Relaxed structures: Fm-3m NaCl(100) on I-43m Ca4Al6O13(100)

5 cells of NaCl(100) on 1 of Ca4Al6O13(100), with [031] along [001]; the film is strained by +0.1% and +0.1% in the plane and +0.2% along its normal. The learned potential PET-MAD placed the film on the substrate, for up to three pairs of terminations. DFT then relaxed up to 6 Å on each side of the interface, with the rest of the substrate held and the rest of the film rigid, and the same atoms of each slab alone.

The interface (30 Al, 20 Ca, 35 Cl, 35 Na and 65 O atoms), relaxed in r2SCAN+rVV10:
185
Lattice="8.7841 0 0 0 8.7841 0 0 0 56" pbc="T T F"
O 0.798 2.04 7.443
Ca 3.032 1.887 7.519
Al 0.293 3.564 8.013
O 1.289 4.854 8.445
O 4.991 1.2 8.539
Ca 7.353 1.173 8.642
O 7.483 3.464 8.601
O 5.714 5.687 9.101
O 3.197 3.094 9.266
Al 2.229 4.425 9.848
Al 6.621 4.373 9.822
Al 4.478 2.107 9.958
Al 4.611 6.43 10.115
O 8.444 0.33 10.29
O 3.149 5.717 10.616
O 5.654 3.172 10.699
O 1.282 3.696 11.144
O 7.582 5.138 11.079
O 3.624 1.178 11.18
O 5.221 7.58 11.202
Ca 1.317 1.418 11.289
Ca 7.533 7.421 11.308
Al 0.001 4.402 12.102
Al 4.389 8.777 12.194
Ca 5.776 3.036 12.961
Ca 2.992 5.713 12.966
O 8.02 3.184 13.103
O 0.766 5.644 13.08
O 3.183 7.943 13.149
O 5.582 0.815 13.165
O 1.229 1.229 13.55
O 7.555 7.555 13.55
Al 2.196 0 14.338
Al 6.588 0 14.338
Al 0 2.196 14.338
O 4.392 4.392 14.338
Al 0 6.588 14.338
O 7.555 1.229 15.125
O 1.229 7.555 15.125
O 3.163 0.787 15.567
O 0.787 3.163 15.567
O 7.997 5.621 15.567
O 5.621 7.997 15.567
Ca 3.043 3.043 15.687
Ca 5.742 5.742 15.687
Al 4.392 0 16.534
Al 0 4.392 16.534
Ca 7.434 1.349 17.38
Ca 1.349 7.434 17.38
O 5.179 1.229 17.5
O 7.555 3.605 17.5
O 1.229 5.179 17.5
O 3.605 7.555 17.5
O 3.163 3.163 17.943
O 5.621 5.621 17.943
O 0 0 18.73
Al 4.392 2.196 18.73
Al 2.196 4.392 18.73
Al 6.588 4.392 18.73
Al 4.392 6.588 18.73
O 5.621 3.163 19.517
O 3.163 5.621 19.517
O 3.605 1.229 19.959
O 1.229 3.605 19.959
O 7.555 5.179 19.959
O 5.179 7.555 19.959
Ca 1.349 1.349 20.079
Ca 7.434 7.434 20.079
Al 4.392 0 20.926
Al 0 4.392 20.926
Ca 5.742 3.043 21.772
Ca 3.043 5.742 21.772
O 5.621 0.787 21.892
O 7.997 3.163 21.892
O 0.787 5.621 21.892
O 3.163 7.997 21.892
O 1.229 1.229 22.335
O 7.555 7.555 22.335
Al 2.196 0 23.122
Al 6.588 0 23.122
Al 0 2.196 23.122
O 4.392 4.392 23.122
Al 0 6.588 23.122
O 7.555 1.229 23.909
O 1.229 7.555 23.909
O 3.195 0.787 24.33
O 5.608 7.948 24.323
Ca 2.996 3.024 24.445
O 0.748 3.182 24.368
O 8.002 5.635 24.363
Ca 5.782 5.71 24.51
Al 4.404 8.759 25.299
Al 8.764 4.411 25.358
Ca 1.248 7.469 26.148
Ca 7.5 1.424 26.158
O 5.177 1.147 26.332
O 3.579 7.517 26.254
O 7.518 3.694 26.351
O 1.179 5.182 26.368
O 3.114 3.184 26.687
O 5.687 5.706 26.872
O 0.302 0.317 27.181
Al 4.194 6.36 27.329
Al 4.269 2.133 27.488
Al 2.134 4.361 27.567
Al 6.566 4.381 27.666
O 5.529 3.102 28.241
O 3.156 5.55 28.368
Ca 1.359 1.172 28.888
O 3.714 1.203 28.854
O 1.37 3.543 28.904
O 7.462 4.867 29.087
Ca 6.006 1.344 29.582
Al 8.578 3.672 29.622
O 8.076 2.039 29.791
Na 3.336 3.84 30.206
Na 6.304 5.345 31.169
Cl 6.877 8.035 31.446
Cl 1.732 0.706 31.731
Cl 3.649 6.107 31.728
Cl 5.304 2.637 31.842
Cl 0.151 4.382 31.798
Na 1.021 6.928 31.811
Na 8.062 1.698 32.023
Na 4.231 8.719 31.966
Cl 6.246 5.239 34.522
Na 3.584 6.019 34.523
Cl 0.903 7 34.538
Na 1.804 0.871 34.602
Cl 7.915 1.696 34.647
Na 5.254 2.655 34.611
Cl 2.642 3.459 34.647
Na 7.035 7.841 34.58
Cl 4.425 8.733 34.622
Na 0.063 4.345 34.658
Cl 1.791 0.834 37.387
Na 7.94 1.713 37.387
Cl 5.305 2.591 37.387
Na 2.67 3.469 37.387
Cl 0.035 4.348 37.387
Na 6.184 5.226 37.387
Cl 3.548 6.105 37.387
Na 0.913 6.983 37.387
Cl 7.062 7.862 37.387
Na 4.427 8.74 37.387
Na 1.791 0.834 40.169
Cl 7.94 1.713 40.169
Na 5.305 2.591 40.169
Cl 2.67 3.469 40.169
Na 0.035 4.348 40.169
Cl 6.184 5.226 40.169
Na 3.548 6.105 40.169
Cl 0.913 6.983 40.169
Na 7.062 7.862 40.169
Cl 4.427 8.74 40.169
Cl 1.791 0.834 42.951
Na 7.94 1.713 42.951
Cl 5.305 2.591 42.951
Na 2.67 3.469 42.951
Cl 0.035 4.348 42.951
Na 6.184 5.226 42.951
Cl 3.548 6.105 42.951
Na 0.913 6.983 42.951
Cl 7.062 7.862 42.951
Na 4.427 8.74 42.951
Na 1.804 0.84 45.75
Cl 7.943 1.712 45.72
Na 5.318 2.597 45.75
Cl 2.673 3.469 45.72
Na 0.047 4.353 45.75
Cl 6.186 5.226 45.72
Na 3.561 6.11 45.75
Cl 0.916 6.983 45.72
Na 7.074 7.867 45.75
Cl 4.429 8.74 45.72
Na 7.946 1.713 48.459
Na 2.675 3.469 48.459
Na 6.189 5.226 48.459
Na 0.919 6.983 48.459
Na 4.432 8.74 48.459
Cl 1.796 0.833 48.566
Cl 5.309 2.589 48.566
Cl 0.039 4.346 48.566
Cl 3.552 6.103 48.566
Cl 7.066 7.86 48.566

The strained slab of Fm-3m NaCl(100) alone (35 Cl and 35 Na atoms), relaxed in r2SCAN+rVV10:
70
Lattice="8.7841 0 0 0 8.7841 0 0 0 30.24" pbc="T T F"
Cl 1.793 0.841 6.73
Cl 5.307 2.597 6.727
Cl 0.037 4.352 6.725
Cl 3.551 6.11 6.73
Cl 7.064 7.867 6.728
Na 7.944 1.718 6.836
Na 2.673 3.474 6.835
Na 6.192 5.232 6.833
Na 0.917 6.988 6.835
Na 4.429 8.745 6.834
Na 1.797 0.841 9.533
Na 5.31 2.597 9.532
Na 0.033 4.352 9.534
Na 3.555 6.112 9.535
Na 7.068 7.867 9.532
Cl 7.944 1.717 9.569
Cl 2.672 3.478 9.569
Cl 6.191 5.231 9.567
Cl 0.916 6.989 9.568
Cl 4.428 8.748 9.567
Cl 1.792 0.845 12.336
Na 7.941 1.723 12.336
Cl 5.305 2.602 12.336
Na 2.67 3.48 12.336
Cl 0.035 4.359 12.336
Na 6.184 5.237 12.336
Cl 3.549 6.115 12.336
Na 0.913 6.994 12.336
Cl 7.062 7.872 12.336
Na 4.427 8.751 12.336
Na 1.792 0.845 15.118
Cl 7.941 1.723 15.118
Na 5.305 2.602 15.118
Cl 2.67 3.48 15.118
Na 0.035 4.359 15.118
Cl 6.184 5.237 15.118
Na 3.549 6.115 15.118
Cl 0.913 6.994 15.118
Na 7.062 7.872 15.118
Cl 4.427 8.751 15.118
Cl 1.792 0.845 17.9
Na 7.941 1.723 17.9
Cl 5.305 2.602 17.9
Na 2.67 3.48 17.9
Cl 0.035 4.359 17.9
Na 6.184 5.237 17.9
Cl 3.549 6.115 17.9
Na 0.913 6.994 17.9
Cl 7.062 7.872 17.9
Na 4.427 8.751 17.9
Na 1.804 0.85 20.699
Cl 7.943 1.723 20.669
Na 5.318 2.607 20.699
Cl 2.673 3.48 20.669
Na 0.047 4.364 20.699
Cl 6.187 5.237 20.669
Na 3.561 6.121 20.699
Cl 0.916 6.994 20.669
Na 7.075 7.878 20.699
Cl 4.43 8.75 20.669
Na 7.946 1.723 23.408
Na 2.676 3.48 23.408
Na 6.189 5.237 23.408
Na 0.919 6.994 23.408
Na 4.433 8.751 23.408
Cl 1.796 0.843 23.515
Cl 5.309 2.6 23.515
Cl 0.039 4.357 23.515
Cl 3.553 6.114 23.515
Cl 7.066 7.87 23.515
